Relaxed point defects in V5C2 (C2/c)

Each is one defect in a periodic cell, named by the atoms that it adds and removes. Nearby atoms may have rearranged, and its site needn't be the most stable one. Unless it was free, the lattice is the bulk crystal's, which may come from another functional.

One interstitial P atom (C20PV50), relaxed in r2SCAN with the lattice free:
71
Lattice="-6.3805 2.4902 5.344 5.6703 7.4075 0.0215 -5.0091 7.4252 -5.3692" pbc="T T T"
V -0.403 12.739 -4.918
V -1.918 10.395 -4.268
V -5.136 7.835 -4.026
V -2.724 7.933 -3.704
V -2.754 12.857 -3.747
C -0.762 13.76 -3.159
C -0.809 8.879 -3.085
V -4.189 10.318 -3.085
V 1.409 12.742 -3.054
C -8.181 8.666 -2.675
V -6.357 9.452 -2.285
V -0.705 7.016 -2.199
C -4.187 8.461 -2.2
C 1.49 10.901 -2.154
V -0.78 11.923 -2.23
C -4.237 13.418 -2.209
V -2.274 14.304 -1.754
V -2.241 9.381 -1.57
V -2.238 4.416 -1.54
V -5.401 6.928 -1.392
V 0.181 4.519 -1.286
V 0.166 9.485 -1.303
V -5.505 11.948 -1.323
V -3.024 6.885 -1.073
V 2.601 9.362 -1.017
V -8.874 9.469 -1.005
V -3.096 11.877 -1.022
C -6.844 13.37 -0.451
V -4.588 4.528 -0.402
C -1.111 5.982 -0.418
V 1.089 7.006 -0.37
C 4.581 8.459 -0.431
V -4.529 9.462 -0.377
C -1.15 10.955 -0.424
V -4.584 14.411 -0.395
P -6.831 8.345 -0.349
V -1.077 2.887 0.458
C 1.147 3.907 0.497
C -4.481 6.382 0.484
V -1.107 7.848 0.451
C -10.27 8.845 0.492
C 1.071 8.871 0.453
V -6.709 10.435 0.48
C -4.545 11.337 0.499
V -1.101 12.838 0.456
V 3.151 7.857 1.041
V -2.576 5.443 1.085
V -2.595 10.422 1.105
V -8.377 7.951 1.279
V -0.166 5.354 1.374
V -0.189 10.327 1.362
V -5.853 12.795 1.366
V -5.776 7.79 1.52
V -3.439 2.938 1.684
V -3.399 7.929 1.65
V -3.44 12.869 1.675
C -1.483 3.907 2.246
V -4.914 5.355 2.264
C -7.168 6.378 2.276
V 0.699 7.89 2.265
C -1.457 8.851 2.254
V -4.898 10.323 2.303
V -7.111 4.531 3.118
V -1.445 6.98 3.143
C -4.928 3.537 3.166
C -4.852 8.48 3.22
V -2.947 4.428 3.77
V -2.94 9.372 3.787
V -0.539 9.468 4.065
V -3.775 6.895 4.298
V -5.277 4.552 4.945
